Relaxed structures from a DFT study of W(C2H5)Cl4 adsorbed on W(110)

They can include metastable forms and reference structures, such as a clean host or a free molecule. Learned potentials proposed many of the starting structures, and made any amorphous part.

A slab (C2Cl4H5W65), relaxed in rev-vdW-DF2 with the first 32 atoms held:
76
Lattice="10.9878 0 0 -3.6626 10.3594 0 0 0 25" pbc="T T F"
W 0 0 6
W 2.747 0 6
W 5.494 0 6
W 8.241 0 6
W -0.916 2.59 6
W 1.831 2.59 6
W 4.578 2.59 6
W 7.325 2.59 6
W -1.831 5.18 6
W 0.916 5.18 6
W 3.663 5.18 6
W 6.41 5.18 6
W -2.747 7.769 6
W 0 7.769 6
W 2.747 7.769 6
W 5.494 7.769 6
W 0.916 1.295 8.243
W 3.663 1.295 8.243
W 6.41 1.295 8.243
W 9.156 1.295 8.243
W 0 3.885 8.243
W 2.747 3.885 8.243
W 5.494 3.885 8.243
W 8.241 3.885 8.243
W -0.916 6.475 8.243
W 1.831 6.475 8.243
W 4.578 6.475 8.243
W 7.325 6.475 8.243
W -1.831 9.064 8.243
W 0.916 9.064 8.243
W 3.663 9.064 8.243
W 6.41 9.064 8.243
W 2.743 0.013 10.498
W 5.492 0.005 10.499
W -0.903 2.582 10.486
W 1.857 2.617 10.456
W 4.591 2.584 10.49
W 7.342 2.574 10.494
W 0.906 5.191 10.482
W 3.663 5.187 10.5
W 6.416 5.168 10.485
W 9.153 5.181 10.485
W -0.015 7.781 10.488
W 2.734 7.775 10.486
W 5.481 7.756 10.477
W 8.218 7.776 10.491
W 4.596 10.345 10.502
W 7.321 10.356 10.478
W 0.941 1.36 12.649
W -0.014 3.941 12.627
W 2.745 3.925 12.627
W 8.246 3.882 12.646
W 7.316 6.426 12.636
W -0.923 6.471 12.645
W 4.56 6.45 12.622
W 3.62 9.053 12.648
W 3.705 1.28 12.695
W 6.417 1.298 12.652
W 5.51 3.871 12.652
W 1.805 6.482 12.659
W 6.378 9.016 12.744
W -1.876 9.052 12.739
W 0.904 9.063 12.651
W 9.214 1.282 12.778
W 0.198 0.133 14.836
Cl 2.289 1.778 14.8
Cl 9.202 1.527 15.228
Cl 5.972 8.667 15.18
Cl -1.644 8.931 15.197
C 0.452 0.52 17.014
H 0.32 1.613 17.117
H 1.503 0.313 17.273
H 5.79 10.342 17.773
H 7.004 9.059 17.948
C 6.852 10.149 17.987
H 10.702 0.106 19.027

A slab (C2Cl4H5W65), relaxed in rev-vdW-DF2 with the first 32 atoms held:
76
Lattice="10.9878 0 0 -3.6626 10.3594 0 0 0 25" pbc="T T F"
W 0 0 6
W 2.747 0 6
W 5.494 0 6
W 8.241 0 6
W -0.916 2.59 6
W 1.831 2.59 6
W 4.578 2.59 6
W 7.325 2.59 6
W -1.831 5.18 6
W 0.916 5.18 6
W 3.663 5.18 6
W 6.41 5.18 6
W -2.747 7.769 6
W 0 7.769 6
W 2.747 7.769 6
W 5.494 7.769 6
W 0.916 1.295 8.243
W 3.663 1.295 8.243
W 6.41 1.295 8.243
W 9.156 1.295 8.243
W 0 3.885 8.243
W 2.747 3.885 8.243
W 5.494 3.885 8.243
W 8.241 3.885 8.243
W -0.916 6.475 8.243
W 1.831 6.475 8.243
W 4.578 6.475 8.243
W 7.325 6.475 8.243
W -1.831 9.064 8.243
W 0.916 9.064 8.243
W 3.663 9.064 8.243
W 6.41 9.064 8.243
W 0.015 0.026 10.48
W 2.751 0.001 10.484
W -0.917 2.596 10.49
W 1.835 2.59 10.475
W 4.574 2.583 10.486
W 7.327 2.588 10.476
W 0.916 5.174 10.495
W 3.655 5.155 10.467
W 6.384 5.194 10.498
W 9.134 5.191 10.483
W 2.762 7.748 10.498
W -0.002 7.769 10.483
W 5.493 7.769 10.513
W 8.234 7.783 10.489
W 1.852 10.348 10.483
W 4.594 10.357 10.494
W 3.666 1.248 12.636
W 6.412 1.279 12.643
W 5.522 3.791 12.638
W -0.022 3.929 12.624
W 8.233 3.892 12.638
W -0.928 6.48 12.647
W 1.773 6.498 12.641
W -1.771 9.05 12.645
W 0.929 9.065 12.648
W 0.959 1.293 12.654
W 9.115 1.378 12.658
W 2.735 3.874 12.727
W 6.456 9.089 12.712
W 4.518 6.441 12.784
W 7.297 6.521 12.774
W 3.697 9.043 12.763
C 4.219 4.497 14.379
Cl 10.475 0.698 14.625
H 2.081 3.719 14.667
H 5.184 3.984 14.714
H 4.386 5.575 14.718
W 5.444 7.767 14.759
C 3.068 3.955 15.224
Cl 7.398 6.394 15.217
Cl 3.651 9.344 15.195
H 3.331 3.009 15.716
H 2.737 4.704 15.96
Cl 4.984 7.204 17.032

A slab (C2Cl4H5W65), relaxed in rev-vdW-DF2 with the first 32 atoms held:
76
Lattice="10.9878 0 0 -3.6626 10.3594 0 0 0 25" pbc="T T F"
W 0 0 6
W 2.747 0 6
W 5.494 0 6
W 8.241 0 6
W -0.916 2.59 6
W 1.831 2.59 6
W 4.578 2.59 6
W 7.325 2.59 6
W -1.831 5.18 6
W 0.916 5.18 6
W 3.663 5.18 6
W 6.41 5.18 6
W -2.747 7.769 6
W 0 7.769 6
W 2.747 7.769 6
W 5.494 7.769 6
W 0.916 1.295 8.243
W 3.663 1.295 8.243
W 6.41 1.295 8.243
W 9.156 1.295 8.243
W 0 3.885 8.243
W 2.747 3.885 8.243
W 5.494 3.885 8.243
W 8.241 3.885 8.243
W -0.916 6.475 8.243
W 1.831 6.475 8.243
W 4.578 6.475 8.243
W 7.325 6.475 8.243
W -1.831 9.064 8.243
W 0.916 9.064 8.243
W 3.663 9.064 8.243
W 6.41 9.064 8.243
W 2.735 0.009 10.486
W -0.902 2.591 10.498
W 1.848 2.623 10.456
W 4.591 2.584 10.482
W 7.34 2.58 10.488
W -1.826 5.179 10.499
W 0.906 5.19 10.49
W 3.669 5.182 10.5
W 6.419 5.169 10.486
W -0.021 7.78 10.494
W 2.734 7.772 10.485
W 5.485 7.753 10.477
W 8.222 7.782 10.502
W 4.591 10.34 10.491
W 1.834 10.357 10.485
W 7.324 10.355 10.478
W 0.968 1.341 12.649
W 3.719 1.301 12.627
W 6.408 1.286 12.645
W 2.785 3.897 12.627
W 4.561 6.449 12.622
W 7.329 6.431 12.648
W 3.619 9.039 12.636
W 0.911 9.068 12.646
W 9.159 1.248 12.738
W -0.028 3.92 12.695
W 5.51 3.863 12.659
W 8.243 3.874 12.651
W -0.916 6.483 12.652
W 1.812 6.485 12.652
W 6.374 9.019 12.744
W -1.863 9.115 12.78
W 0.054 0.234 14.836
Cl 0.909 2.747 14.803
Cl 8.962 1.428 15.195
Cl 6.176 8.521 15.179
Cl -1.633 9.188 15.231
C 0.325 0.603 17.016
H 1.401 0.835 17.125
H -0.215 1.529 17.27
H 7.788 8.91 17.779
H 6.177 9.638 17.941
C 7.256 9.851 17.987
H -3.501 10.133 19.029

A slab (C2Cl4H5W65), relaxed in rev-vdW-DF2 with the first 32 atoms held:
76
Lattice="10.9878 0 0 -3.6626 10.3594 0 0 0 25" pbc="T T F"
W 0 0 6
W 2.747 0 6
W 5.494 0 6
W 8.241 0 6
W -0.916 2.59 6
W 1.831 2.59 6
W 4.578 2.59 6
W 7.325 2.59 6
W -1.831 5.18 6
W 0.916 5.18 6
W 3.663 5.18 6
W 6.41 5.18 6
W -2.747 7.769 6
W 0 7.769 6
W 2.747 7.769 6
W 5.494 7.769 6
W 0.916 1.295 8.243
W 3.663 1.295 8.243
W 6.41 1.295 8.243
W 9.156 1.295 8.243
W 0 3.885 8.243
W 2.747 3.885 8.243
W 5.494 3.885 8.243
W 8.241 3.885 8.243
W -0.916 6.475 8.243
W 1.831 6.475 8.243
W 4.578 6.475 8.243
W 7.325 6.475 8.243
W -1.831 9.064 8.243
W 0.916 9.064 8.243
W 3.663 9.064 8.243
W 6.41 9.064 8.243
W 2.744 0.001 10.485
W 5.484 0.011 10.482
W 8.241 0.006 10.5
W 1.808 2.596 10.491
W 4.563 2.601 10.488
W 7.312 2.596 10.486
W 10.058 2.575 10.476
W -1.814 5.165 10.503
W 0.911 5.176 10.478
W 3.659 5.192 10.497
W 6.408 5.185 10.5
W -2.73 7.753 10.494
W 0.013 7.761 10.486
W 2.772 7.795 10.458
W 5.506 7.764 10.491
W -3.656 10.348 10.485
W 0.906 1.246 12.635
W 3.655 1.29 12.645
W 9.139 1.271 12.621
W 8.199 3.875 12.649
W 1.857 6.538 12.649
W -1.826 9.062 12.646
W 0.903 9.122 12.627
W 3.663 9.106 12.627
W 6.384 1.304 12.659
W -0.03 3.838 12.747
W 2.704 3.873 12.736
W 5.482 3.884 12.651
W 4.619 6.46 12.695
W 7.333 6.477 12.653
W 6.426 9.05 12.652
W -0.856 6.463 12.778
W 1.099 5.294 14.84
Cl 3.176 6.943 14.8
Cl -0.459 3.477 15.184
Cl 2.944 3.758 15.188
Cl -0.859 6.721 15.225
C 1.187 5.486 17.069
H 1.076 7.682 17.198
H 0.164 5.257 17.411
H 1.83 4.686 17.47
H 2.698 7.021 17.489
C 1.625 6.836 17.642
H 1.447 6.875 18.731

A slab (C2Cl4H5W65), relaxed in rev-vdW-DF2 with the first 32 atoms held:
76
Lattice="10.9878 0 0 -3.6626 10.3594 0 0 0 25" pbc="T T F"
W 0 0 6
W 2.747 0 6
W 5.494 0 6
W 8.241 0 6
W -0.916 2.59 6
W 1.831 2.59 6
W 4.578 2.59 6
W 7.325 2.59 6
W -1.831 5.18 6
W 0.916 5.18 6
W 3.663 5.18 6
W 6.41 5.18 6
W -2.747 7.769 6
W 0 7.769 6
W 2.747 7.769 6
W 5.494 7.769 6
W 0.916 1.295 8.243
W 3.663 1.295 8.243
W 6.41 1.295 8.243
W 9.156 1.295 8.243
W 0 3.885 8.243
W 2.747 3.885 8.243
W 5.494 3.885 8.243
W 8.241 3.885 8.243
W -0.916 6.475 8.243
W 1.831 6.475 8.243
W 4.578 6.475 8.243
W 7.325 6.475 8.243
W -1.831 9.064 8.243
W 0.916 9.064 8.243
W 3.663 9.064 8.243
W 6.41 9.064 8.243
W 10.975 0.01 10.486
W -0.899 2.623 10.457
W 1.845 2.584 10.482
W 4.594 2.579 10.488
W 7.339 2.591 10.497
W 0.922 5.182 10.5
W 3.673 5.169 10.486
W 6.415 5.179 10.499
W 9.147 5.19 10.49
W -0.013 7.771 10.485
W 2.738 7.752 10.477
W 5.474 7.781 10.502
W 8.219 7.781 10.494
W 1.844 10.339 10.49
W -0.914 10.357 10.485
W 4.576 10.354 10.479
W 0.972 1.302 12.628
W 3.661 1.286 12.645
W 0.039 3.899 12.625
W 1.815 6.45 12.623
W 4.581 6.431 12.647
W 0.872 9.04 12.635
W -1.837 9.069 12.646
W 6.414 1.247 12.734
W 9.209 1.343 12.653
W 2.764 3.863 12.659
W 5.496 3.874 12.651
W 8.214 3.921 12.695
W -0.934 6.485 12.652
W 7.325 6.482 12.651
W 3.626 9.017 12.746
W 6.373 9.115 12.779
W 8.284 0.241 14.844
Cl 9.137 2.744 14.81
Cl 6.207 1.443 15.177
Cl 3.413 8.543 15.201
Cl 6.604 9.183 15.222
C 8.605 0.533 17.03
H 9.656 0.876 17.083
H 7.703 2.486 17.469
H 4.94 9.88 17.472
H 6.689 1.103 17.924
C 7.728 1.46 17.868
H 8.105 1.524 18.903
